Relaxed crystal structures

CdGa2SnN4 (Pmn21), relaxed in r2SCAN:
{"group": "Pmn2_1", "cell": {"a": 6.699, "b": 5.828, "c": 5.458}, "sites": [["Ga", "4b", 0.2499, 0.3395, 0], ["Cd", "2a", 0, 0.8291, -0.0004], ["Sn", "2a", 0, 0.1758, 0.4996], ["N", "4b", 0.2351, 0.3569, 0.3555], ["N", "2a", 0, 0.8288, 0.4157], ["N", "2a", 0, 0.2023, 0.8792]]}

CdIn2SnP4 (I-4), relaxed in r2SCAN:
{"group": "I-4", "cell": {"a": 5.89, "c": 11.813}, "sites": [["In", "2a", 0, 0, 0], ["In", "2c", 0, 0.5, 0.25], ["Cd", "2d", 0, 0.5, 0.75], ["Sn", "2b", 0, 0, 0.5], ["P", "8g", 0.2523, 0.2538, 0.1247]]}

CdHfN2 (P3m1), relaxed in r2SCAN:
{"group": "P3m1", "cell": {"a": 3.311, "c": 5.745}, "sites": [["Hf", "1a", 0, 0, 0], ["N", "1b", "1/3", "2/3", 0.2217], ["Cd", "1c", "2/3", "1/3", 0.4601], ["N", "1c", "2/3", "1/3", 0.8325]]}

CdInGaGeN4 (Pc), relaxed in r2SCAN:
{"group": "Pn", "cell": {"a": 6.749, "b": 5.752, "c": 5.445, "beta": 89.9}, "sites": [["Cd", "2a", 0.624, 0.8366, 0.989], ["Ga", "2a", 0.1267, 0.8218, 0.9902], ["In", "2a", 0.8769, 0.3404, 0.989], ["Ge", "2a", 0.375, 0.3255, 0.9916], ["N", "2a", 0.1019, 0.7976, 0.3462], ["N", "2a", 0.6494, 0.8491, 0.4048], ["N", "2a", 0.4002, 0.3177, 0.3321], ["N", "2a", 0.851, 0.3662, 0.3853]]}

CdInGaGeN4 (P21), relaxed in r2SCAN:
{"group": "P2_1", "cell": {"a": 5.698, "b": 5.414, "c": 6.846, "beta": 90.36}, "sites": [["Cd", "2a", 0.8366, 0, 0.7372], ["Ge", "2a", 0.1804, 0.5044, 0.7382], ["In", "2a", 0.3217, 0.0005, 0.0039], ["Ga", "2a", 0.3346, 0.0023, 0.5005], ["N", "2a", 0.3141, 0.3969, 0.9706], ["N", "2a", 0.3509, 0.3635, 0.5337], ["N", "2a", 0.8621, 0.4194, 0.7274], ["N", "2a", 0.2071, 0.8472, 0.7307]]}

CdInGaGeN4 (Pc), relaxed in r2SCAN:
{"group": "Pn", "cell": {"a": 6.539, "b": 5.937, "c": 5.456, "beta": 89.94}, "sites": [["Cd", "2a", 0.625, 0.8315, 0.99], ["In", "2a", 0.1273, 0.8287, 0.9887], ["Ga", "2a", 0.8762, 0.3484, 0.9901], ["Ge", "2a", 0.3762, 0.3418, 0.9908], ["N", "2a", 0.119, 0.8015, 0.3855], ["N", "2a", 0.6336, 0.8167, 0.4056], ["N", "2a", 0.3841, 0.3617, 0.3302], ["N", "2a", 0.8683, 0.3765, 0.3445]]}

CdInGaGeN4 (P1), relaxed in r2SCAN:
{"group": "P1", "cell": {"a": 6.66, "b": 5.854, "c": 5.432, "alpha": 90.21, "beta": 89.9, "gamma": 89.95}, "sites": [["Cd", "1a", 0.625, 0.834, 0.99], ["Cd", "1a", 0.111, 0.1628, 0.4877], ["Ge", "1a", 0.3744, 0.3197, 0.9916], ["Ge", "1a", 0.8653, 0.6516, 0.4907], ["In", "1a", 0.1144, 0.8194, 0.9886], ["Ga", "1a", 0.6271, 0.1664, 0.4873], ["Ga", "1a", 0.8637, 0.336, 0.9876], ["In", "1a", 0.3785, 0.6429, 0.4891], ["N", "1a", 0.0978, 0.7915, 0.382], ["N", "1a", 0.6466, 0.8401, 0.4058], ["N", "1a", 0.395, 0.3038, 0.3336], ["N", "1a", 0.842, 0.3583, 0.3493], ["N", "1a", 0.6129, 0.1937, 0.8506], ["N", "1a", 0.1257, 0.1774, 0.9058], ["N", "1a", 0.8754, 0.6289, 0.8306], ["N", "1a", 0.3652, 0.6176, 0.8829]]}

CdIn2SnP4 (I-42m), relaxed in r2SCAN:
{"group": "I-42m", "cell": {"a": 5.92, "c": 11.702}, "sites": [["Cd", "2a", 0, 0, 0], ["Sn", "2b", 0, 0, 0.5], ["In", "4d", 0, 0.5, 0.25], ["P", "8i", 0.2539, 0.2539, 0.1243]]}

Cd2In3GaGe2N8 (P1), relaxed in r2SCAN:
{"group": "P1", "cell": {"a": 6.911, "b": 5.791, "c": 5.506, "alpha": 90.01, "beta": 90.04, "gamma": 89.79}, "sites": [["Ga", "1a", 0.252, 0.328, 0], ["In", "1a", 0.7488, 0.3267, -0.0019], ["In", "1a", 0.2507, 0.6668, 0.5019], ["In", "1a", 0.7546, 0.6793, 0.5009], ["Cd", "1a", 0.0087, 0.8442, 0.9968], ["Cd", "1a", 0.4953, 0.1672, 0.4986], ["Ge", "1a", 0.0073, 0.1824, 0.4987], ["Ge", "1a", 0.4955, 0.8241, 0.0044], ["N", "1a", 0.2187, 0.3262, 0.3538], ["N", "1a", 0.7818, 0.3249, 0.3897], ["N", "1a", 0.2842, 0.6506, 0.8929], ["N", "1a", 0.7213, 0.685, 0.8901], ["N", "1a", 0.005, 0.8744, 0.4083], ["N", "1a", 0.4819, 0.1384, 0.9122], ["N", "1a", 0.0198, 0.211, 0.8386], ["N", "1a", 0.4997, 0.8103, 0.3394]]}

CdIn2GeN4 (Pnma), relaxed in r2SCAN:
{"group": "Pnma", "cell": {"a": 11.805, "b": 7.012, "c": 5.63}, "sites": [["In", "8d", 0.9081, 0.0023, 0.7993], ["Cd", "4c", 0.668, 0.75, 0.8003], ["Ge", "4c", 0.8396, 0.75, 0.3048], ["N", "8d", 0.9092, 0.9685, 0.1887], ["N", "4c", 0.6877, 0.75, 0.2042], ["N", "4c", 0.8462, 0.75, 0.6356]]}

CdIn2GeN4 (Cmc21), relaxed in r2SCAN:
{"group": "Cmc2_1", "cell": {"a": 6.993, "b": 11.696, "c": 5.61}, "sites": [["In", "8b", 0.2418, 0.4126, 0], ["Cd", "4a", 0, 0.166, 0.9998], ["Ge", "4a", 0, 0.3348, 0.5015], ["N", "8b", 0.219, 0.41, 0.3853], ["N", "4a", 0, 0.1794, 0.4045], ["N", "4a", 0, 0.3381, 0.831]]}

ZnIn2SnN4 (Cmc21), relaxed in r2SCAN:
{"group": "Cmc2_1", "cell": {"a": 6.914, "b": 11.989, "c": 5.599}, "sites": [["In", "8b", 0.2516, 0.4153, 0], ["Zn", "4a", 0, 0.1681, 0.9995], ["Sn", "4a", 0, 0.3316, 0.5012], ["N", "8b", 0.2509, 0.412, 0.3879], ["N", "4a", 0, 0.1713, 0.3663], ["N", "4a", 0, 0.3281, 0.871]]}
